Relaxed structures from a DFT study of these cases:
- the sublimation Ga2(C7H10NO)2(Me)4(s) → Ga2(C7H10NO)2(Me)4(g) (C7H10NO has SMILES [O-]N=C1CC2CCC1C2); molecular crystal, 2 formula units per primitive cell
- the sublimation 1/2 Ga2(C7H10NO)2(Me)4(s) → GaC9H16NO(g) (C7H10NO has SMILES [O-]N=C1CC2CCC1C2); molecular crystal, 2 formula units per primitive cell
- solid Ga2(C7H10NO)2(Me)4 (C7H10NO has SMILES [O-]N=C1CC2CCC1C2); molecular crystal, 2 formula units per primitive cell
- gaseous Ga2(C7H10NO)2(Me)4 (C7H10NO has SMILES [O-]N=C1CC2CCC1C2); 2 formula units per primitive cell
- gaseous GaC9H16NO, the monomer of Ga2(C7H10NO)2(Me)4 (C7H10NO has SMILES [O-]N=C1CC2CCC1C2); 2 formula units per primitive cell

They can include metastable forms, forms that only their symmetry keeps from distorting, and reference structures, such as a clean host or a free molecule. Many lattices were held, and may come from another functional.

The crystal (GaC9H16NO), relaxed in rev-vdW-DF2 with the lattice free:
{"group": "C2/c", "cell": {"a": 19.297, "b": 8.204, "c": 12.54, "beta": 90.34}, "sites": [["C", "8f", 0.0578, 0.2226, 0.8835], ["C", "8f", 0.0892, 0.3923, 0.1644], ["C", "8f", 0.0924, 0.2151, 0.1953], ["C", "8f", 0.1205, 0.1875, 0.5541], ["C", "8f", 0.1577, 0.4688, 0.1933], ["C", "8f", 0.1688, 0.1992, 0.2305], ["C", "8f", 0.1797, 0.3623, 0.2895], ["C", "8f", 0.2077, 0.4066, 0.1053], ["C", "8f", 0.215, 0.2213, 0.1312], ["Ga", "8f", 0.0304, 0.303, 0.5562], ["H", "8f", 0.0574, 0.1948, 0.2634], ["H", "8f", 0.0588, 0.0884, 0.8802], ["H", "8f", 0.0635, 0.2694, 0.8017], ["H", "8f", 0.0762, 0.1342, 0.1296], ["H", "8f", 0.1026, 0.2651, 0.9308], ["H", "8f", 0.1173, 0.0851, 0.4973], ["H", "8f", 0.1332, 0.137, 0.6332], ["H", "8f", 0.145, 0.3777, 0.3582], ["H", "8f", 0.1571, 0.3987, 0.7042], ["H", "8f", 0.1633, 0.2673, 0.5289], ["H", "8f", 0.1793, 0.0879, 0.2766], ["H", "8f", 0.1871, 0.4303, 0.0247], ["H", "8f", 0.1979, 0.1429, 0.0649], ["H", "8f", 0.2307, 0.3099, 0.8507], ["H", "8f", 0.2339, 0.3836, 0.3138], ["H", "8f", 0.2422, 0.0298, 0.888], ["N", "8f", 0.0395, 0.4643, 0.1142], ["O", "8f", 0.0189, 0.3704, 0.4084]]}

A free molecule (18 C, 2 Ga, 32 H, 2 N and 2 O atoms), relaxed in rev-vdW-DF2:
56
pbc="F F F"
H 1.653 -0.256 -3.39
H 0.585 -1.586 -3.871
H -1.653 0.256 3.39
H -0.585 1.586 3.871
H 4.408 -2.85 -1.078
H 3.643 -1.284 -0.729
H -4.408 2.85 1.078
H -3.643 1.284 0.729
H 4.045 -0.602 -3.007
H 4.858 -2.155 -3.289
H -4.045 0.602 3.007
H -4.858 2.155 3.289
H 3.2 -4.257 -2.943
H 1.445 -3.997 -3.232
H -3.2 4.257 2.943
H -1.445 3.997 3.232
H 2.019 -3.458 -0.663
H -2.019 3.458 0.663
H 2.848 -2.315 -4.758
H -2.848 2.315 4.758
H 2.45 -2.224 1.566
H 1.403 -3.672 1.64
H 1.353 -2.465 2.944
H -2.322 -1.935 1.989
H -2.168 -2.842 0.466
H -2.432 -1.083 0.415
H -2.45 2.224 -1.566
H -1.403 3.672 -1.64
H -1.353 2.465 -2.944
H 2.322 1.935 -1.989
H 2.168 2.842 -0.466
H 2.432 1.083 -0.415
O 0.383 0.239 1.551
O -0.383 -0.239 -1.551
C 1.286 -1.741 -1.845
C -1.286 1.741 1.845
N 0.442 -1.219 -1.027
N -0.442 1.219 1.027
C 1.49 -1.341 -3.285
C -1.49 1.341 3.285
C 3.657 -2.128 -1.434
C -3.657 2.128 1.434
C 3.936 -1.692 -2.907
C -3.936 1.692 2.907
C 2.383 -3.519 -2.909
C -2.383 3.519 2.909
C 2.272 -2.832 -1.526
C -2.272 2.832 1.526
C 2.7 -2.217 -3.674
C -2.7 2.217 3.674
C 1.456 -2.594 1.856
C -1.924 -1.891 0.964
C -1.456 2.594 -1.856
C 1.924 1.891 -0.964
Ga 0.023 -1.577 0.962
Ga -0.023 1.577 -0.962

A free molecule (9 C, 1 Ga, 16 H, 1 N and 1 O atoms), relaxed in rev-vdW-DF2:
28
pbc="F F F"
H -1.209 -2.848 3.377
H -2.926 -3.303 3.16
H -2.492 -2.046 4.335
H -3.539 1.091 1.389
H -4.785 -0.101 1.893
H -4.046 -0.172 0.258
H 1.905 -0.591 0.696
H 1.366 -1.74 -0.54
H 1.573 2.973 -1.904
H 1.06 2.632 -0.237
H 3.129 1.439 0.124
H 3.611 1.847 -1.535
H 1.945 0.815 -3.379
H 1.048 -0.685 -2.958
H -0.399 1.444 -2.185
H 3.365 -0.631 -1.63
N -0.854 0.034 0.052
O -0.797 -0.942 1.092
C 0.265 0.115 -0.562
Ga -2.415 -1.106 1.955
C -2.238 -2.467 3.351
C -3.86 0.042 1.32
C 1.544 -0.668 -0.342
C 1.458 2.175 -1.154
C 2.802 1.413 -0.927
C 1.498 0.236 -2.555
C 0.513 1.071 -1.702
C 2.479 -0.026 -1.39

A free molecule (9 C, 1 Ga, 16 H, 1 N and 1 O atoms), relaxed in rev-vdW-DF2:
28
pbc="F F F"
H 0.164 3.293 -3.566
H -0.384 1.642 -3.935
H 1.07 1.894 -2.921
H -3.048 3.829 -1.271
H -3.091 2.513 -0.064
H -3.584 2.205 -1.758
H 1.877 0.56 1.551
H 0.409 0.622 2.543
H 0.821 -3.247 -0.457
H 1.444 -1.693 -1.056
H 2.887 -1.559 0.877
H 2.27 -3.139 1.399
H -0.379 -3.102 1.882
H -1.122 -1.543 2.383
H -1.159 -1.709 -0.299
H 1.428 -1.611 3.177
N -0.33 0.887 -0.22
O 0.082 2.191 0.083
C 0.057 -0.071 0.533
Ga -1.026 2.287 -1.534
C 0.068 2.276 -3.158
C -2.881 2.754 -1.115
C 0.929 0.038 1.761
C 1.03 -2.204 -0.174
C 1.968 -2.132 1.073
C -0.312 -2.006 1.797
C -0.275 -1.525 0.326
C 1.087 -1.45 2.145
